Relaxed structures from a DFT study of interstitial H in amorphous InGaZnO4 of low density (5.53 g/cm³)

They can include metastable forms and reference structures, such as a clean host or a free molecule. Learned potentials proposed many of the starting structures, and made any amorphous part.

A periodic cell (Ga24HIn24O96Zn24, charge +1), relaxed in r2SCAN:
169
Lattice="13.19 0 0 0 13.19 0 0 0 13.19" pbc="T T T"
O 1.682 3.646 0.006
In 8.001 4.76 0.136
Zn 8.375 7.673 0.136
O 5.638 0.906 0.317
In 11.345 4.712 0.335
O 11.331 11.715 0.323
Ga 3.152 7.197 0.449
Zn 12.831 7.75 0.368
O 0.342 0.753 0.542
O 4.429 3.786 0.624
O 9.676 8.956 0.616
Ga 5.751 9.406 0.585
Zn 9.424 12.577 0.584
O 9.917 1.261 0.687
O 7.39 3.019 1.241
O 4.592 8.05 1.168
Zn 11.749 1.202 1.432
O 7.62 6.415 1.523
Zn 1.323 4.61 1.62
O 0.714 11.196 1.597
O 9.742 4.684 1.684
O 2.425 6.214 1.822
O 3.365 12.643 1.792
Ga 12.104 11.299 1.948
Zn 1.477 13.013 1.934
O 12.695 4.756 2
O 8.812 11.579 2.076
In 6.47 1.258 2.163
O 13.168 7.843 2.225
O 6.719 9.191 2.237
In 9.18 2.702 2.398
Ga 4.292 3.818 2.413
In 9.068 9.578 2.536
In 5.951 7.11 2.644
O 11.24 2.446 2.948
H 2.151 2.605 2.932
O 2.465 3.538 2.994
O 11.747 12.837 2.951
Ga 1.442 7.148 3.095
O 11.203 10.177 3.09
O 5.164 5.218 3.177
O 6.09 12.631 3.173
O 8.196 1.164 3.343
O 5.276 2.554 3.333
In 9.128 5.941 3.331
Ga 4.287 12.345 3.345
O 1.045 1.072 3.434
O 9.826 7.863 3.423
Ga 11.955 4.071 3.525
Zn 11.735 8.309 3.472
Ga 6.085 9.949 3.857
In 8.117 12.384 3.85
O 4.413 10.668 4.045
Zn 12.339 1.151 4.061
O 8.359 3.968 4.088
O 2.26 8.344 4.219
Ga 6.563 4.491 4.264
O 7.175 6.343 4.336
O 10.897 5.249 4.408
O 3.683 0.444 4.495
O 1.028 5.895 4.471
O 7.75 10.354 4.489
Zn 11.146 11.608 4.486
O 5.422 8.335 4.574
Zn 1.617 4.132 4.837
O 13.011 3.32 4.923
Ga 1.985 0.901 4.959
Zn 3.636 9.237 5.195
In 4.806 2.01 5.33
O 12.515 8.022 5.282
O 9.473 12.062 5.462
Zn 12.074 6.141 5.632
Zn 1.271 7.537 5.634
O 2.502 2.596 5.833
O 5.858 3.72 5.772
Ga 6.518 7.402 5.763
O 11.708 1.081 5.874
O 12.166 10.995 5.945
Zn 9.047 3.737 6.063
O 1.643 12.924 6.304
Ga 12.236 2.739 6.537
O 7.955 8.259 6.523
In 8.392 10.413 6.687
O 8.152 5.313 6.83
In 10.033 0.304 6.912
O 8.714 1.946 6.898
In 11.888 9.125 6.895
O 4.91 0.814 6.995
O 5.43 6.6 6.97
O 10.807 3.713 7.136
O 10.753 6.756 7.135
O 3.437 9.617 7.115
O 6.526 11.16 7.214
Zn 6.292 4.888 7.292
O 13.077 5.322 7.333
In 0.014 12.058 7.338
Ga 8.907 6.899 7.39
O 1.357 7.592 7.484
Ga 1.999 2.861 7.663
In 3.197 12.977 7.715
O 10.07 9.587 7.76
O 0.261 2.318 7.905
Ga 11.368 5.228 8.036
O 2.442 4.535 8.129
O 0.28 10.027 8.14
Ga 2.028 9.148 8.182
Zn 5.12 10.241 8.215
Zn 6.866 12.728 8.181
O 8.864 12.325 8.27
Ga 1.325 5.988 8.392
O 11.623 13.065 8.388
Zn 5.159 2.031 8.508
Zn 4.956 7.363 8.686
O 3.094 1.773 8.752
O 5.486 3.905 8.811
In 8.277 2.257 8.898
O 4.003 11.645 9.029
O 1.331 12.693 8.988
O 6.617 1.062 9.237
O 8.923 7.278 9.2
O 3.212 6.719 9.388
O 5.836 8.919 9.363
O 8.246 4.203 9.512
Zn 3.861 4.861 9.475
Ga 9.989 8.877 9.494
In 13.036 0.95 9.56
O 11.229 5.219 9.853
O 11.708 8.132 9.856
In 10.065 12.497 10.043
O 5.96 6.265 10.055
O 1.937 9.137 10.065
Ga 6.599 4.597 10.22
O 0.789 6.368 10.194
O 9.46 1.326 10.251
In 13.001 9.807 10.305
O 11.083 10.672 10.309
In 7.254 7.85 10.54
Ga 2.901 1.827 10.628
Zn 9.422 5.324 10.607
In 2.631 11.675 10.574
Ga 12.205 6.545 10.676
O 1.075 1.985 10.924
O 3.663 3.473 10.938
Ga 2.274 7.359 10.887
O 8.842 9.344 10.865
O 11.741 0.509 11.167
O 3.422 0.304 11.441
O 0.697 11.435 11.433
In 10.327 2.048 11.946
O 6.596 3.99 11.91
O 8.367 6.375 11.878
Zn 7.544 10.635 12.047
O 9.034 11.85 11.976
O 3.264 6.11 12.148
O 9.746 4.046 12.201
In 10.482 10.105 12.299
O 3.222 10.864 12.446
Zn 12.703 12.612 12.424
Ga 3.267 4.305 12.507
O 12.077 6.348 12.497
O 6.875 8.738 12.496
O 12.572 9.312 12.452
Ga 0.575 2.29 12.67
O 1.854 8.146 12.704
Zn 5.87 2.631 12.894
O 12.063 2.848 12.931
In 1.36 10.196 13.093
In 4.385 12.503 13.127
O 5.964 11.114 13.179

A periodic cell (Ga24HIn24O96Zn24, charge +1), relaxed in HSE06:
169
Lattice="13.19 0 0 0 13.19 0 0 0 13.19" pbc="T T T"
O 1.678 3.645 0.019
In 7.998 4.751 0.137
Zn 8.403 7.664 0.115
O 5.672 0.885 0.311
In 11.343 4.703 0.342
O 11.341 11.699 0.321
Ga 3.168 7.203 0.441
Zn 12.751 7.768 0.39
O 0.338 0.758 0.539
O 4.42 3.758 0.623
O 9.705 8.955 0.593
Ga 5.78 9.389 0.576
Zn 9.437 12.559 0.585
O 9.926 1.248 0.688
O 4.628 8.027 1.15
O 7.398 3.018 1.249
Zn 11.747 1.191 1.443
O 7.638 6.408 1.514
Zn 1.33 4.634 1.625
O 0.722 11.191 1.571
O 9.745 4.675 1.688
O 2.413 6.253 1.816
O 3.381 12.652 1.789
Ga 12.12 11.297 1.942
Zn 1.486 13.013 1.927
O 12.695 4.742 1.991
O 8.822 11.566 2.091
In 6.478 1.253 2.157
O 13.148 7.845 2.233
O 6.738 9.179 2.228
In 9.179 2.703 2.406
Ga 4.307 3.797 2.41
In 9.093 9.574 2.502
In 5.972 7.095 2.624
O 11.237 2.456 2.948
H 2.161 2.621 2.932
O 11.771 12.839 2.942
O 2.477 3.548 2.991
O 5.203 5.195 3.144
Ga 1.439 7.177 3.094
O 11.212 10.188 3.09
O 6.096 12.642 3.175
O 8.207 1.145 3.315
O 5.247 2.506 3.316
In 9.131 5.942 3.313
Ga 4.298 12.346 3.34
O 1.057 1.065 3.447
O 9.816 7.866 3.393
Ga 11.952 4.083 3.522
Zn 11.728 8.317 3.489
Ga 6.085 9.927 3.84
In 8.108 12.375 3.848
O 4.424 10.662 4.019
Zn 12.347 1.167 4.057
O 8.363 3.967 4.092
O 2.209 8.376 4.24
Ga 6.581 4.505 4.269
O 7.18 6.346 4.324
O 10.897 5.275 4.377
O 1.043 5.906 4.448
O 3.687 0.419 4.511
O 5.414 8.317 4.544
O 7.723 10.364 4.501
Zn 11.138 11.633 4.472
Zn 1.606 4.138 4.827
O 12.999 3.334 4.925
Ga 1.996 0.894 4.965
Zn 3.618 9.251 5.178
In 4.794 2.006 5.315
O 12.471 8.035 5.322
O 9.459 12.058 5.463
Zn 1.23 7.506 5.638
O 5.828 3.719 5.739
Zn 11.978 6.169 5.675
Ga 6.497 7.395 5.747
O 2.494 2.596 5.832
O 11.694 1.091 5.864
O 12.178 11.067 5.943
Zn 9.028 3.721 6.097
O 1.657 12.938 6.325
Ga 12.231 2.735 6.534
O 7.939 8.238 6.506
In 8.374 10.375 6.655
O 8.098 5.288 6.831
In 10.044 0.292 6.91
O 8.732 1.93 6.936
In 11.893 9.224 6.871
O 4.883 0.845 6.989
O 5.413 6.612 6.963
O 10.812 3.707 7.141
O 3.439 9.624 7.112
O 10.69 6.695 7.156
Zn 6.229 4.882 7.278
O 6.565 11.145 7.271
O 13.051 5.355 7.354
Ga 8.861 6.865 7.388
In 0.035 12.088 7.354
O 1.395 7.584 7.483
Ga 1.997 2.863 7.66
O 10.065 9.582 7.736
In 3.204 12.997 7.728
O 0.258 2.327 7.902
O 2.413 4.537 8.14
Ga 11.355 5.209 8.064
O 0.282 10.044 8.122
Ga 2.031 9.151 8.171
Zn 5.115 10.243 8.235
Zn 6.931 12.707 8.234
O 8.911 12.355 8.302
Ga 1.307 5.996 8.403
O 11.648 13.092 8.381
Zn 5.169 2.028 8.512
Zn 4.958 7.355 8.704
O 3.088 1.784 8.757
O 5.473 3.907 8.822
In 8.294 2.229 8.928
O 3.977 11.652 9.028
O 1.332 12.722 8.999
O 6.624 1.062 9.242
O 8.889 7.291 9.179
O 3.216 6.712 9.414
O 5.832 8.915 9.382
O 8.243 4.171 9.523
Zn 3.834 4.846 9.486
Ga 9.981 8.847 9.465
In 13.044 0.97 9.562
O 11.225 5.225 9.876
O 11.696 8.139 9.87
O 1.914 9.132 10.046
O 5.989 6.263 10.051
In 10.1 12.51 10.054
Ga 6.601 4.591 10.22
O 0.779 6.383 10.203
O 9.462 1.318 10.292
In 13.004 9.805 10.294
O 11.113 10.698 10.312
In 7.261 7.849 10.536
Ga 2.896 1.831 10.63
Zn 9.421 5.269 10.634
In 2.629 11.709 10.582
Ga 12.199 6.554 10.69
O 1.076 1.985 10.935
Ga 2.271 7.369 10.888
O 8.871 9.334 10.851
O 3.654 3.468 10.952
O 11.758 0.522 11.161
O 3.437 0.318 11.441
O 0.702 11.426 11.422
O 6.604 3.984 11.911
O 8.374 6.356 11.876
In 10.336 2.039 11.968
Zn 7.546 10.636 12.031
O 9.047 11.835 11.975
O 9.741 4.023 12.229
O 3.251 6.095 12.162
In 10.492 10.107 12.271
O 12.586 9.308 12.441
O 3.211 10.902 12.439
Zn 12.709 12.607 12.416
Ga 3.259 4.299 12.518
O 12.047 6.348 12.508
O 6.905 8.738 12.486
Ga 0.571 2.296 12.677
O 1.913 8.177 12.679
Zn 5.872 2.625 12.898
O 12.064 2.86 12.914
In 1.368 10.194 13.07
In 4.398 12.503 13.128
O 5.953 11.093 13.16

A periodic cell (Ga24HIn24O96Zn24, charge -1), relaxed in r2SCAN:
169
Lattice="13.19 0 0 0 13.19 0 0 0 13.19" pbc="T T T"
O 1.659 3.663 0.038
In 8.014 4.79 0.118
O 5.631 0.933 0.199
Zn 8.369 7.693 0.162
In 11.392 4.727 0.359
Zn 12.795 7.768 0.392
O 11.318 11.711 0.361
Ga 3.116 7.188 0.482
O 0.32 0.761 0.586
O 9.647 8.999 0.642
Ga 5.731 9.393 0.596
O 9.957 1.261 0.675
O 4.418 3.763 0.716
Zn 9.414 12.587 0.674
O 7.459 3.022 1.142
O 4.578 8.037 1.179
Zn 11.744 1.173 1.497
O 7.618 6.421 1.522
O 0.695 11.192 1.618
O 9.77 4.726 1.686
Zn 1.414 4.422 1.806
O 2.338 6.233 1.819
O 3.325 12.645 1.782
In 6.518 1.258 2.018
O 12.744 4.737 2.014
Ga 12.093 11.3 1.988
Zn 1.453 13.027 2.011
O 13.104 7.86 2.246
O 6.702 9.176 2.242
O 8.795 11.611 2.175
In 9.213 2.735 2.363
Ga 4.237 3.741 2.547
In 9.035 9.615 2.575
In 5.935 7.062 2.658
O 6.057 12.589 2.927
O 11.252 2.448 2.97
O 11.704 12.848 2.962
O 8.26 1.116 3.132
O 2.53 3.571 3.116
Ga 1.368 7.114 3.108
O 11.181 10.184 3.124
O 5.176 5.189 3.193
O 5.526 2.603 3.344
Ga 4.283 12.378 3.317
In 9.111 5.944 3.355
O 9.775 7.887 3.445
Ga 11.957 4.084 3.535
Zn 11.686 8.314 3.508
O 1.018 0.849 3.597
Ga 6.05 9.932 3.848
In 7.983 12.449 3.938
Zn 12.376 1.141 4.12
O 8.393 3.944 4.077
O 4.401 10.698 4.055
Ga 6.541 4.336 4.209
O 2.234 8.327 4.208
O 7.169 6.292 4.343
O 10.911 5.303 4.389
O 3.853 0.523 4.505
O 0.936 5.906 4.518
O 7.687 10.375 4.514
Zn 11.079 11.646 4.489
O 5.398 8.316 4.569
Zn 1.643 4.094 4.762
O 12.972 3.335 4.941
Ga 2.159 1.028 4.976
Zn 3.604 9.244 5.172
H 6.953 0.384 5.328
In 5.559 1.544 5.301
O 12.503 8.064 5.304
O 9.438 12.055 5.495
Zn 12.132 6.143 5.618
Ga 6.507 7.359 5.745
Zn 1.264 7.555 5.651
O 6.008 3.552 5.8
O 11.688 1.08 5.919
O 2.353 2.641 5.933
O 12.157 11.049 5.928
Zn 9.023 3.76 6.072
O 1.718 12.959 6.292
O 7.916 8.265 6.521
Ga 12.22 2.751 6.554
In 8.335 10.428 6.69
In 10.007 0.3 6.942
O 8.728 1.976 6.928
O 8.141 5.332 6.86
In 11.862 9.191 6.886
O 5.408 6.569 6.957
O 4.931 0.745 7.137
O 10.795 3.756 7.125
O 10.733 6.792 7.119
O 3.42 9.624 7.098
Zn 6.258 4.841 7.235
O 6.493 11.174 7.254
In 0.036 12.136 7.279
O 13.063 5.368 7.358
Ga 8.892 6.924 7.391
O 1.383 7.605 7.501
Ga 1.936 2.88 7.71
O 10.039 9.636 7.758
In 3.176 13.002 7.763
O 0.182 2.355 7.988
Ga 11.345 5.272 8.024
O 0.267 10.068 8.124
Ga 2.012 9.187 8.18
Zn 5.088 10.245 8.219
Zn 6.773 12.803 8.161
O 2.374 4.53 8.28
O 8.805 12.384 8.316
Ga 1.3 6.014 8.426
O 11.608 13.043 8.403
Zn 5.111 2.089 8.52
Zn 4.96 7.35 8.676
O 3.057 1.798 8.797
O 5.447 3.955 8.827
In 8.265 2.276 8.918
O 1.297 12.703 9
O 3.951 11.614 9.051
O 8.91 7.333 9.196
O 6.59 1.133 9.279
O 3.218 6.747 9.434
O 5.819 8.923 9.355
O 8.243 4.225 9.533
Ga 9.969 8.928 9.495
In 13.005 0.945 9.589
Zn 3.824 4.871 9.565
O 11.218 5.267 9.844
O 11.688 8.173 9.847
O 5.968 6.305 10.062
O 1.916 9.179 10.066
In 10.033 12.522 10.066
Ga 6.589 4.633 10.206
O 0.769 6.429 10.219
O 9.474 1.366 10.261
In 12.98 9.847 10.293
O 11.051 10.691 10.322
In 7.249 7.882 10.546
Zn 9.428 5.335 10.625
In 2.597 11.67 10.594
Ga 2.883 1.837 10.666
Ga 12.181 6.592 10.683
Ga 2.27 7.392 10.913
O 8.816 9.389 10.87
O 1.059 1.96 10.968
O 3.672 3.464 11.021
O 11.716 0.492 11.19
O 3.394 0.293 11.45
O 0.664 11.454 11.457
O 6.557 4.078 11.913
O 8.392 6.419 11.879
In 10.338 2.071 11.961
O 9.021 11.874 12.033
Zn 7.531 10.656 12.076
O 9.764 4.075 12.21
O 3.256 6.102 12.18
In 10.466 10.132 12.32
O 12.552 9.318 12.45
O 12.031 6.39 12.5
O 6.867 8.742 12.509
O 3.195 10.865 12.465
Zn 12.684 12.632 12.471
Ga 3.265 4.304 12.6
Ga 0.58 2.296 12.715
O 1.855 8.166 12.701
Zn 5.81 2.706 12.871
O 12.073 2.885 12.886
In 1.333 10.205 13.11
In 4.365 12.511 13.136
O 5.93 11.101 13.17

A periodic cell (Ga24HIn24O96Zn24, charge -1), relaxed in HSE06:
169
Lattice="13.19 0 0 0 13.19 0 0 0 13.19" pbc="T T T"
O 1.664 3.651 0.05
In 8.007 4.78 0.12
Zn 8.395 7.683 0.138
O 5.655 0.916 0.206
In 11.385 4.719 0.365
Zn 12.676 7.793 0.427
O 11.325 11.697 0.36
Ga 3.13 7.194 0.476
O 0.308 0.771 0.584
O 9.691 8.982 0.62
Ga 5.756 9.376 0.586
O 9.971 1.252 0.675
O 4.412 3.737 0.716
Zn 9.424 12.575 0.672
O 7.467 3.021 1.153
O 4.613 8.014 1.164
Zn 11.739 1.156 1.515
O 7.632 6.415 1.509
O 0.7 11.188 1.59
O 9.772 4.716 1.694
Zn 1.417 4.458 1.797
O 2.318 6.28 1.815
O 3.339 12.652 1.779
In 6.522 1.26 2.024
O 12.736 4.724 2.004
Ga 12.106 11.296 1.985
Zn 1.46 13.027 2.006
O 6.721 9.168 2.232
O 8.8 11.592 2.178
O 13.071 7.865 2.261
In 9.211 2.735 2.374
Ga 4.242 3.734 2.544
In 9.056 9.606 2.536
In 5.956 7.048 2.64
O 6.063 12.601 2.936
O 11.249 2.455 2.969
O 11.727 12.844 2.96
O 8.275 1.093 3.102
O 2.536 3.608 3.11
Ga 1.35 7.14 3.112
O 11.185 10.194 3.125
O 5.203 5.178 3.162
O 5.52 2.589 3.336
In 9.108 5.94 3.342
Ga 4.291 12.377 3.312
O 9.758 7.886 3.42
Ga 11.953 4.095 3.532
Zn 11.669 8.322 3.535
O 1.031 0.839 3.609
Ga 6.049 9.912 3.83
In 7.982 12.441 3.929
O 4.409 10.69 4.029
Zn 12.389 1.159 4.12
O 8.39 3.936 4.078
Ga 6.545 4.328 4.201
O 2.188 8.348 4.231
O 7.172 6.282 4.327
O 10.905 5.32 4.365
O 3.856 0.514 4.504
O 0.92 5.917 4.502
O 5.397 8.3 4.54
O 7.661 10.387 4.519
Zn 11.072 11.666 4.479
Zn 1.632 4.1 4.753
O 12.957 3.341 4.941
Ga 2.169 1.021 4.987
Zn 3.589 9.255 5.157
H 6.965 0.419 5.321
In 5.55 1.54 5.296
O 12.461 8.079 5.346
O 9.425 12.049 5.499
Zn 12.05 6.165 5.656
Ga 6.493 7.343 5.724
Zn 1.225 7.523 5.66
O 5.984 3.548 5.777
O 11.674 1.089 5.911
O 2.333 2.641 5.933
O 12.17 11.114 5.928
Zn 9.005 3.748 6.102
O 1.735 12.965 6.312
O 7.908 8.241 6.493
Ga 12.215 2.747 6.553
In 8.32 10.383 6.648
In 10.018 0.289 6.941
O 8.097 5.312 6.865
O 5.396 6.579 6.949
In 11.868 9.283 6.869
O 8.748 1.963 6.965
O 4.907 0.77 7.124
O 10.8 3.751 7.133
O 10.684 6.732 7.132
O 3.423 9.631 7.094
Zn 6.207 4.834 7.221
O 6.54 11.159 7.307
In 0.058 12.163 7.293
O 13.043 5.397 7.381
Ga 8.858 6.895 7.387
O 1.423 7.597 7.503
Ga 1.933 2.883 7.71
O 10.035 9.635 7.734
In 3.186 13.017 7.777
O 0.179 2.361 7.986
Ga 11.336 5.253 8.051
O 0.271 10.082 8.109
Ga 2.016 9.19 8.17
Zn 5.088 10.248 8.238
Zn 6.841 12.785 8.202
O 2.349 4.533 8.29
Ga 1.286 6.022 8.44
O 8.85 12.43 8.354
O 11.635 13.065 8.395
Zn 5.121 2.084 8.522
Zn 4.966 7.339 8.69
O 3.053 1.808 8.801
O 5.439 3.955 8.837
In 8.284 2.246 8.946
O 1.302 12.726 9.009
O 3.928 11.616 9.052
O 8.883 7.354 9.171
O 6.598 1.13 9.279
O 5.818 8.917 9.37
O 8.243 4.191 9.543
O 3.226 6.74 9.46
Ga 9.964 8.911 9.471
In 13.016 0.961 9.59
Zn 3.803 4.856 9.572
O 11.215 5.276 9.867
O 11.679 8.182 9.862
O 1.895 9.177 10.046
O 6 6.301 10.056
In 10.069 12.537 10.079
Ga 6.593 4.625 10.207
O 0.762 6.444 10.23
O 9.472 1.359 10.307
In 12.984 9.846 10.285
O 11.074 10.71 10.322
In 7.259 7.88 10.539
In 2.596 11.701 10.601
Ga 2.882 1.839 10.668
Zn 9.428 5.28 10.651
Ga 12.177 6.603 10.699
Ga 2.271 7.404 10.913
O 8.842 9.381 10.86
O 1.064 1.951 10.978
O 3.666 3.458 11.032
O 11.733 0.5 11.182
O 3.415 0.305 11.447
O 0.667 11.443 11.445
O 6.566 4.066 11.912
O 8.394 6.399 11.873
In 10.349 2.066 11.981
O 9.032 11.859 12.033
Zn 7.528 10.661 12.058
O 9.754 4.055 12.241
O 3.248 6.085 12.198
In 10.471 10.136 12.296
O 12.565 9.316 12.445
O 11.995 6.393 12.513
O 6.896 8.744 12.499
O 3.181 10.905 12.46
Zn 12.689 12.626 12.466
Ga 3.262 4.295 12.608
Ga 0.575 2.302 12.717
O 1.93 8.203 12.671
O 12.08 2.915 12.84
Zn 5.813 2.698 12.879
In 1.34 10.2 13.088
In 4.375 12.514 13.137
O 5.915 11.08 13.152

A periodic cell (Ga24HIn24O96Zn24, charge +1), relaxed in r2SCAN:
169
Lattice="13.19 0 0 0 13.19 0 0 0 13.19" pbc="T T T"
O 5.97 11.108 0.006
In 8.006 4.769 0.147
Zn 8.371 7.675 0.151
O 5.635 0.923 0.348
In 11.364 4.711 0.355
Zn 12.816 7.742 0.384
O 11.334 11.732 0.351
Ga 3.136 7.186 0.475
O 0.361 0.756 0.551
O 9.665 8.967 0.631
Ga 5.744 9.398 0.601
Zn 9.406 12.58 0.603
O 9.909 1.259 0.7
O 4.389 3.781 0.684
O 7.398 3.031 1.25
O 4.579 8.052 1.183
Zn 11.749 1.218 1.414
O 7.617 6.418 1.534
O 0.716 11.171 1.606
Zn 1.373 4.499 1.721
O 9.752 4.697 1.699
O 2.383 6.215 1.829
O 3.385 12.625 1.802
Zn 1.519 12.958 1.81
O 12.717 4.76 2.009
Ga 12.109 11.302 1.968
O 8.81 11.586 2.1
In 6.466 1.294 2.192
O 13.14 7.862 2.238
O 6.71 9.186 2.256
In 9.176 2.719 2.404
Ga 4.164 3.816 2.49
In 9.049 9.58 2.551
In 5.93 7.09 2.653
O 11.242 2.464 2.937
O 2.429 3.48 3.044
O 11.829 12.848 2.989
H 1.494 1.973 3.107
Ga 1.402 7.13 3.103
O 11.191 10.191 3.103
O 5.125 5.225 3.182
O 6.082 12.677 3.214
O 8.213 1.167 3.346
O 1.08 1.119 3.426
O 5.343 2.638 3.383
In 9.109 5.943 3.353
O 9.808 7.869 3.44
Ga 4.292 12.346 3.368
Ga 11.956 4.098 3.529
Zn 11.714 8.316 3.492
Ga 6.08 9.931 3.883
In 8.105 12.393 3.87
Zn 12.211 1.191 4.102
O 8.348 3.962 4.093
O 4.416 10.673 4.073
Ga 6.519 4.435 4.226
O 2.257 8.323 4.217
O 7.157 6.316 4.339
O 10.892 5.254 4.429
O 3.673 0.486 4.467
O 0.956 5.902 4.5
O 7.742 10.363 4.505
Zn 11.139 11.594 4.508
O 5.415 8.326 4.595
Zn 1.641 4.123 4.735
O 13.013 3.283 4.907
Ga 2.019 0.941 5.034
Zn 3.628 9.218 5.202
In 4.823 2.018 5.346
O 12.51 8.038 5.291
O 9.472 12.075 5.474
Zn 12.119 6.137 5.623
Zn 1.268 7.556 5.644
O 5.878 3.718 5.802
Ga 6.52 7.374 5.766
O 11.717 1.089 5.928
O 2.497 2.597 5.877
O 12.15 10.98 5.97
Zn 9.033 3.746 6.065
O 1.627 12.901 6.288
O 7.952 8.256 6.52
Ga 12.248 2.77 6.556
In 8.38 10.408 6.698
In 10.023 0.307 6.938
O 8.713 1.953 6.913
O 8.164 5.322 6.855
In 11.871 9.101 6.923
O 4.88 0.807 7.001
O 5.432 6.595 6.989
O 10.804 3.73 7.134
O 10.766 6.785 7.141
O 3.425 9.611 7.124
O 6.516 11.158 7.225
Zn 6.301 4.888 7.311
O 13.078 5.308 7.346
Ga 8.914 6.913 7.398
In 13.185 12.046 7.355
O 1.341 7.593 7.497
Ga 1.996 2.879 7.696
In 3.175 12.977 7.74
O 10.055 9.596 7.78
O 0.26 2.325 7.926
Ga 11.362 5.246 8.036
O 2.445 4.542 8.176
Ga 2.021 9.144 8.2
O 0.269 10.022 8.157
Zn 5.109 10.235 8.221
Zn 6.856 12.721 8.196
O 8.853 12.325 8.288
Ga 1.321 5.99 8.408
O 11.613 13.059 8.411
Zn 5.145 2.033 8.514
Zn 4.954 7.366 8.695
O 3.087 1.773 8.776
O 5.484 3.903 8.831
In 8.263 2.26 8.91
O 3.991 11.639 9.041
O 1.319 12.691 8.987
O 6.603 1.061 9.237
O 8.916 7.286 9.21
O 3.208 6.734 9.402
O 5.834 8.922 9.376
O 8.239 4.2 9.541
Zn 3.869 4.877 9.516
Ga 9.975 8.883 9.513
In 13.029 0.953 9.569
O 11.223 5.228 9.853
O 11.697 8.139 9.865
O 5.949 6.262 10.07
O 1.933 9.147 10.083
In 10.054 12.498 10.061
Ga 6.591 4.593 10.246
O 0.783 6.379 10.207
O 9.446 1.326 10.264
In 12.993 9.807 10.316
O 11.078 10.68 10.333
Zn 9.423 5.326 10.619
In 7.245 7.846 10.554
In 2.629 11.67 10.592
Ga 2.907 1.835 10.653
Ga 12.198 6.551 10.684
O 1.074 1.975 10.934
Ga 2.274 7.36 10.907
O 8.832 9.349 10.884
O 3.667 3.477 10.973
O 11.734 0.522 11.18
O 0.693 11.438 11.446
O 3.421 0.303 11.456
O 6.586 4.001 11.94
O 8.37 6.381 11.886
In 10.309 2.052 11.959
O 9.032 11.851 11.997
Zn 7.545 10.623 12.059
O 9.758 4.053 12.216
O 3.272 6.114 12.162
In 10.481 10.113 12.321
Zn 12.692 12.612 12.424
Ga 3.257 4.312 12.545
O 12.056 6.354 12.503
O 6.866 8.73 12.511
O 12.564 9.312 12.465
O 3.218 10.874 12.469
Ga 0.574 2.305 12.672
O 1.847 8.14 12.712
Zn 5.829 2.672 12.953
O 12.052 2.819 12.974
In 1.356 10.177 13.092
In 4.41 12.508 13.129
O 1.641 3.686 13.18
